Relaxed structures from a DFT study of SiClI2 adsorbed on Si-terminated C49-TiSi2(021) (axes a < c < b)

They can include metastable forms and reference structures, such as a clean host or a free molecule. Learned potentials proposed many of the starting structures, and made any amorphous part.

A slab (ClI2Si61Ti30), relaxed in rev-vdW-DF2 with the first 50 atoms held:
94
Lattice="11.7086 0 0 -1.6479 11.592 0 0 0 25" pbc="T T F"
Si 1.822 2.099 6
Si 10.859 4.418 6
Si 8.188 6.736 6
Si 5.517 9.055 6
Si 2.845 11.373 6
Si 8.806 2.053 6.371
Si 6.135 4.371 6.371
Si 3.464 6.689 6.371
Si 0.793 9.008 6.371
Si 9.83 11.326 6.371
Ti 7.108 0.096 7.026
Ti 4.437 2.414 7.026
Ti 1.766 4.732 7.026
Ti -0.906 7.051 7.026
Ti 8.132 9.369 7.026
Ti 11.299 2.226 7.299
Ti 8.627 4.544 7.299
Ti 5.956 6.863 7.299
Ti 3.285 9.181 7.299
Ti 0.614 11.499 7.299
Si 9.6 0.269 7.954
Si 6.929 2.587 7.954
Si 4.258 4.906 7.954
Si 1.586 7.224 7.954
Si -1.085 9.543 7.954
Si 4.876 0.222 8.325
Si 2.205 2.541 8.325
Si -0.466 4.859 8.325
Si 8.571 7.177 8.325
Si 5.9 9.496 8.325
Si 0.732 0.844 9.162
Si 9.77 3.162 9.162
Si 7.098 5.481 9.162
Si 4.427 7.799 9.162
Si 1.756 10.117 9.162
Si 7.717 0.797 9.533
Si 5.045 3.115 9.533
Si 2.374 5.434 9.533
Si -0.297 7.752 9.533
Si 8.74 10.07 9.533
Ti 3.347 1.158 10.188
Ti 0.676 3.477 10.188
Ti 9.713 5.795 10.188
Ti 7.042 8.114 10.188
Ti 4.371 10.432 10.188
Ti 10.209 0.97 10.46
Ti 7.538 3.289 10.46
Ti 4.866 5.607 10.46
Ti 2.195 7.926 10.46
Ti -0.476 10.244 10.46
Si 5.849 1.351 11.14
Si 3.186 3.655 11.147
Si 0.503 5.978 11.13
Si 9.54 8.292 11.138
Si 6.866 10.611 11.129
Si 1.113 1.287 11.481
Si 10.186 3.618 11.485
Si 7.484 5.926 11.49
Si 4.823 8.287 11.485
Si 2.175 10.584 11.505
Si 8.681 1.935 12.314
Si 3.369 6.573 12.31
Si 0.7 8.882 12.314
Si 9.718 11.206 12.322
Si 6.118 4.345 12.605
Si 3.935 1.81 12.794
Si 1.25 4.178 12.803
Si 10.318 6.469 12.794
Si 7.627 8.81 12.791
Si 4.95 11.098 12.777
Ti 11.216 2.172 13.318
Ti 8.7 4.478 13.318
Ti 5.883 6.941 13.312
Ti 3.238 9.112 13.328
Ti 0.56 11.401 13.288
Ti 6.42 2 13.643
Ti 3.771 4.364 13.587
Ti 1.138 6.684 13.611
Ti 10.168 9.017 13.609
Ti 7.484 11.341 13.61
Si 1.984 2.3 14.187
Si 4.776 0.033 14.302
Si 5.82 9.447 14.339
Si -0.525 4.774 14.352
Si 8.544 7.149 14.412
Si 8.848 2.165 14.625
Si 3.582 6.748 14.621
Si 0.881 9.091 14.629
Si 9.919 11.441 14.635
Si 7.006 5.411 14.985
I 5.128 3.307 16.052
Si 2.657 2.366 16.401
Cl 1.839 3.883 17.554
I 2.578 0.306 17.788

A slab (ClI2Si61Ti30), relaxed in rev-vdW-DF2 with the first 50 atoms held:
94
Lattice="11.7086 0 0 -1.6479 11.592 0 0 0 25" pbc="T T F"
Si 1.822 2.099 6
Si 10.859 4.418 6
Si 8.188 6.736 6
Si 5.517 9.055 6
Si 2.845 11.373 6
Si 8.806 2.053 6.371
Si 6.135 4.371 6.371
Si 3.464 6.689 6.371
Si 0.793 9.008 6.371
Si 9.83 11.326 6.371
Ti 7.108 0.096 7.026
Ti 4.437 2.414 7.026
Ti 1.766 4.732 7.026
Ti -0.906 7.051 7.026
Ti 8.132 9.369 7.026
Ti 11.299 2.226 7.299
Ti 8.627 4.544 7.299
Ti 5.956 6.863 7.299
Ti 3.285 9.181 7.299
Ti 0.614 11.499 7.299
Si 9.6 0.269 7.954
Si 6.929 2.587 7.954
Si 4.258 4.906 7.954
Si 1.586 7.224 7.954
Si -1.085 9.543 7.954
Si 4.876 0.222 8.325
Si 2.205 2.541 8.325
Si -0.466 4.859 8.325
Si 8.571 7.177 8.325
Si 5.9 9.496 8.325
Si 0.732 0.844 9.162
Si 9.77 3.162 9.162
Si 7.098 5.481 9.162
Si 4.427 7.799 9.162
Si 1.756 10.117 9.162
Si 7.717 0.797 9.533
Si 5.045 3.115 9.533
Si 2.374 5.434 9.533
Si -0.297 7.752 9.533
Si 8.74 10.07 9.533
Ti 3.347 1.158 10.188
Ti 0.676 3.477 10.188
Ti 9.713 5.795 10.188
Ti 7.042 8.114 10.188
Ti 4.371 10.432 10.188
Ti 10.209 0.97 10.46
Ti 7.538 3.289 10.46
Ti 4.866 5.607 10.46
Ti 2.195 7.926 10.46
Ti -0.476 10.244 10.46
Si 5.856 1.337 11.133
Si 3.163 3.671 11.12
Si 0.494 5.97 11.128
Si 9.519 8.303 11.139
Si 6.897 10.61 11.147
Si 1.101 1.292 11.48
Si 10.157 3.635 11.483
Si 7.514 5.938 11.499
Si 4.809 8.227 11.479
Si 2.137 10.532 11.455
Si 8.707 1.917 12.331
Si 6.034 4.237 12.312
Si 3.346 6.552 12.317
Si 0.648 8.858 12.299
Si 9.785 11.284 12.561
Si 3.922 1.897 12.765
Si 1.249 4.17 12.794
Si 10.288 6.447 12.774
Si 7.584 8.78 12.814
Si 5.037 11.036 12.81
Ti 11.226 2.28 13.32
Ti 8.572 4.466 13.328
Ti 5.911 6.753 13.309
Ti 3.186 9.091 13.282
Ti 0.635 11.425 13.267
Ti 6.473 2.052 13.601
Ti 3.794 4.382 13.598
Ti 1.113 6.7 13.613
Ti 10.121 8.952 13.602
Ti 7.491 11.314 13.715
Si 3.034 11.583 14.013
Si -0.558 4.805 14.349
Si 8.452 6.985 14.274
Si 2.146 2.505 14.408
Si 5.553 9.104 14.395
Si 8.96 2.165 14.641
Si 6.215 4.478 14.621
Si 3.554 6.806 14.636
Si 0.829 9.134 14.605
Si 0.62 0.682 14.942
Si 6.135 10.841 15.849
I 9.109 10.087 15.927
I 5.616 1.026 16.251
Cl 6.21 10.395 17.903

A slab (ClI2Si61Ti30), relaxed in rev-vdW-DF2 with the first 50 atoms held:
94
Lattice="11.7086 0 0 -1.6479 11.592 0 0 0 25" pbc="T T F"
Si 1.822 2.099 6
Si 10.859 4.418 6
Si 8.188 6.736 6
Si 5.517 9.055 6
Si 2.845 11.373 6
Si 8.806 2.053 6.371
Si 6.135 4.371 6.371
Si 3.464 6.689 6.371
Si 0.793 9.008 6.371
Si 9.83 11.326 6.371
Ti 7.108 0.096 7.026
Ti 4.437 2.414 7.026
Ti 1.766 4.732 7.026
Ti -0.906 7.051 7.026
Ti 8.132 9.369 7.026
Ti 11.299 2.226 7.299
Ti 8.627 4.544 7.299
Ti 5.956 6.863 7.299
Ti 3.285 9.181 7.299
Ti 0.614 11.499 7.299
Si 9.6 0.269 7.954
Si 6.929 2.587 7.954
Si 4.258 4.906 7.954
Si 1.586 7.224 7.954
Si -1.085 9.543 7.954
Si 4.876 0.222 8.325
Si 2.205 2.541 8.325
Si -0.466 4.859 8.325
Si 8.571 7.177 8.325
Si 5.9 9.496 8.325
Si 0.732 0.844 9.162
Si 9.77 3.162 9.162
Si 7.098 5.481 9.162
Si 4.427 7.799 9.162
Si 1.756 10.117 9.162
Si 7.717 0.797 9.533
Si 5.045 3.115 9.533
Si 2.374 5.434 9.533
Si -0.297 7.752 9.533
Si 8.74 10.07 9.533
Ti 3.347 1.158 10.188
Ti 0.676 3.477 10.188
Ti 9.713 5.795 10.188
Ti 7.042 8.114 10.188
Ti 4.371 10.432 10.188
Ti 10.209 0.97 10.46
Ti 7.538 3.289 10.46
Ti 4.866 5.607 10.46
Ti 2.195 7.926 10.46
Ti -0.476 10.244 10.46
Si 5.842 1.338 11.131
Si 3.174 3.653 11.131
Si 0.505 5.975 11.131
Si 6.868 10.615 11.131
Si 9.541 8.295 11.158
Si 1.149 1.32 11.512
Si 10.184 3.635 11.507
Si 7.482 5.922 11.484
Si 4.837 8.276 11.507
Si 2.168 10.597 11.512
Si 8.713 1.934 12.32
Si 6.028 4.247 12.325
Si 3.36 6.58 12.32
Si 0.7 8.899 12.319
Si 9.736 11.219 12.319
Si 3.925 1.824 12.806
Si 1.267 4.138 12.792
Si 4.942 11.11 12.793
Si 10.321 6.449 12.857
Si 7.603 8.807 12.858
Ti 11.249 2.177 13.329
Ti 8.577 4.46 13.309
Ti 5.879 6.801 13.309
Ti 3.244 9.125 13.33
Ti 0.568 11.447 13.341
Ti 6.459 2.048 13.611
Ti 3.79 4.365 13.611
Ti 1.116 6.681 13.618
Ti 10.178 9.028 13.617
Ti 7.481 11.319 13.618
Si 8.381 6.958 14.232
Si 4.794 0.131 14.364
Si 2.126 2.446 14.364
Si -0.512 4.718 14.363
Si 5.767 9.431 14.363
Si 8.885 2.148 14.637
Si 6.224 4.473 14.641
Si 3.547 6.78 14.637
Si 0.903 9.101 14.629
Si 9.906 11.449 14.629
Si 8.593 7.202 16.562
Cl 9.914 8.733 17.086
I 9.416 5.129 17.647
I 6.421 7.714 17.646

A slab (ClI2Si61Ti30), relaxed in rev-vdW-DF2 with the first 50 atoms held:
94
Lattice="11.7086 0 0 -1.6479 11.592 0 0 0 25" pbc="T T F"
Si 1.822 2.099 6
Si 10.859 4.418 6
Si 8.188 6.736 6
Si 5.517 9.055 6
Si 2.845 11.373 6
Si 8.806 2.053 6.371
Si 6.135 4.371 6.371
Si 3.464 6.689 6.371
Si 0.793 9.008 6.371
Si 9.83 11.326 6.371
Ti 7.108 0.096 7.026
Ti 4.437 2.414 7.026
Ti 1.766 4.732 7.026
Ti -0.906 7.051 7.026
Ti 8.132 9.369 7.026
Ti 11.299 2.226 7.299
Ti 8.627 4.544 7.299
Ti 5.956 6.863 7.299
Ti 3.285 9.181 7.299
Ti 0.614 11.499 7.299
Si 9.6 0.269 7.954
Si 6.929 2.587 7.954
Si 4.258 4.906 7.954
Si 1.586 7.224 7.954
Si -1.085 9.543 7.954
Si 4.876 0.222 8.325
Si 2.205 2.541 8.325
Si -0.466 4.859 8.325
Si 8.571 7.177 8.325
Si 5.9 9.496 8.325
Si 0.732 0.844 9.162
Si 9.77 3.162 9.162
Si 7.098 5.481 9.162
Si 4.427 7.799 9.162
Si 1.756 10.117 9.162
Si 7.717 0.797 9.533
Si 5.045 3.115 9.533
Si 2.374 5.434 9.533
Si -0.297 7.752 9.533
Si 8.74 10.07 9.533
Ti 3.347 1.158 10.188
Ti 0.676 3.477 10.188
Ti 9.713 5.795 10.188
Ti 7.042 8.114 10.188
Ti 4.371 10.432 10.188
Ti 10.209 0.97 10.46
Ti 7.538 3.289 10.46
Ti 4.866 5.607 10.46
Ti 2.195 7.926 10.46
Ti -0.476 10.244 10.46
Si 5.857 1.338 11.134
Si 3.166 3.664 11.128
Si 0.497 5.972 11.132
Si 9.535 8.287 11.134
Si 6.876 10.606 11.126
Si 1.097 1.29 11.479
Si 10.167 3.629 11.509
Si 7.516 5.955 11.509
Si 4.846 8.26 11.498
Si 2.135 10.541 11.487
Si 8.689 1.937 12.331
Si 6.045 4.261 12.316
Si 3.368 6.566 12.307
Si 0.672 8.855 12.319
Si 9.702 11.198 12.321
Si 3.936 1.867 12.783
Si 1.236 4.185 12.818
Si 10.285 6.452 12.812
Si 7.619 8.772 12.812
Si 4.999 11.076 12.808
Ti 11.23 2.172 13.344
Ti 8.571 4.483 13.344
Ti 5.912 6.808 13.325
Ti 3.249 9.071 13.313
Ti 0.519 11.414 13.282
Ti 6.436 2.049 13.627
Ti 3.801 4.386 13.567
Ti 1.12 6.674 13.616
Ti 10.15 8.997 13.616
Ti 7.478 11.319 13.618
Si 2.973 11.505 14.065
Si 2.032 2.317 14.221
Si -0.56 4.763 14.377
Si 8.487 7.079 14.367
Si 5.822 9.369 14.373
Si 8.9 2.154 14.643
Si 6.208 4.506 14.622
Si 3.547 6.774 14.626
Si 0.868 9.096 14.639
Si 9.913 11.418 14.644
I 5.497 1.158 16.328
Si 2.933 2.176 16.363
Cl 3.279 3.931 17.425
I 1.761 0.621 17.901

A slab (ClI2Si61Ti30), relaxed in rev-vdW-DF2 with the first 50 atoms held:
94
Lattice="11.7086 0 0 -1.6479 11.592 0 0 0 25" pbc="T T F"
Si 1.822 2.099 6
Si 10.859 4.418 6
Si 8.188 6.736 6
Si 5.517 9.055 6
Si 2.845 11.373 6
Si 8.806 2.053 6.371
Si 6.135 4.371 6.371
Si 3.464 6.689 6.371
Si 0.793 9.008 6.371
Si 9.83 11.326 6.371
Ti 7.108 0.096 7.026
Ti 4.437 2.414 7.026
Ti 1.766 4.732 7.026
Ti -0.906 7.051 7.026
Ti 8.132 9.369 7.026
Ti 11.299 2.226 7.299
Ti 8.627 4.544 7.299
Ti 5.956 6.863 7.299
Ti 3.285 9.181 7.299
Ti 0.614 11.499 7.299
Si 9.6 0.269 7.954
Si 6.929 2.587 7.954
Si 4.258 4.906 7.954
Si 1.586 7.224 7.954
Si -1.085 9.543 7.954
Si 4.876 0.222 8.325
Si 2.205 2.541 8.325
Si -0.466 4.859 8.325
Si 8.571 7.177 8.325
Si 5.9 9.496 8.325
Si 0.732 0.844 9.162
Si 9.77 3.162 9.162
Si 7.098 5.481 9.162
Si 4.427 7.799 9.162
Si 1.756 10.117 9.162
Si 7.717 0.797 9.533
Si 5.045 3.115 9.533
Si 2.374 5.434 9.533
Si -0.297 7.752 9.533
Si 8.74 10.07 9.533
Ti 3.347 1.158 10.188
Ti 0.676 3.477 10.188
Ti 9.713 5.795 10.188
Ti 7.042 8.114 10.188
Ti 4.371 10.432 10.188
Ti 10.209 0.97 10.46
Ti 7.538 3.289 10.46
Ti 4.866 5.607 10.46
Ti 2.195 7.926 10.46
Ti -0.476 10.244 10.46
Si 5.846 1.337 11.133
Si 3.175 3.656 11.135
Si 0.5 5.972 11.15
Si 9.537 8.295 11.135
Si 6.868 10.613 11.133
Si 1.147 1.315 11.51
Si 10.159 3.61 11.489
Si 7.506 5.957 11.51
Si 4.845 8.282 11.512
Si 2.175 10.599 11.512
Si 8.703 1.933 12.318
Si 6.031 4.262 12.325
Si 3.378 6.585 12.317
Si 0.701 8.908 12.316
Si 9.738 11.207 12.325
Si 3.934 1.819 12.807
Si 1.28 4.138 12.846
Si 10.284 6.487 12.845
Si 7.613 8.79 12.803
Si 4.953 11.103 12.807
Ti 11.254 2.151 13.314
Ti 8.56 4.487 13.313
Ti 5.907 6.811 13.333
Ti 3.245 9.135 13.332
Ti 0.568 11.443 13.334
Ti 6.472 2.051 13.618
Ti 3.786 4.364 13.619
Ti 1.14 6.71 13.575
Ti 10.153 8.998 13.619
Ti 7.486 11.333 13.617
Si -0.645 4.661 14.263
Si 8.441 7.083 14.346
Si 4.808 0.127 14.365
Si 2.134 2.407 14.357
Si 5.817 9.414 14.366
Si 6.22 4.463 14.643
Si 3.545 6.789 14.633
Si 0.882 9.101 14.63
Si 9.909 11.424 14.642
Si 8.899 2.157 14.655
Si -0.47 4.848 16.611
Cl 1.433 4.505 17.36
I 9.802 3.03 17.61
I 10.46 6.956 17.649
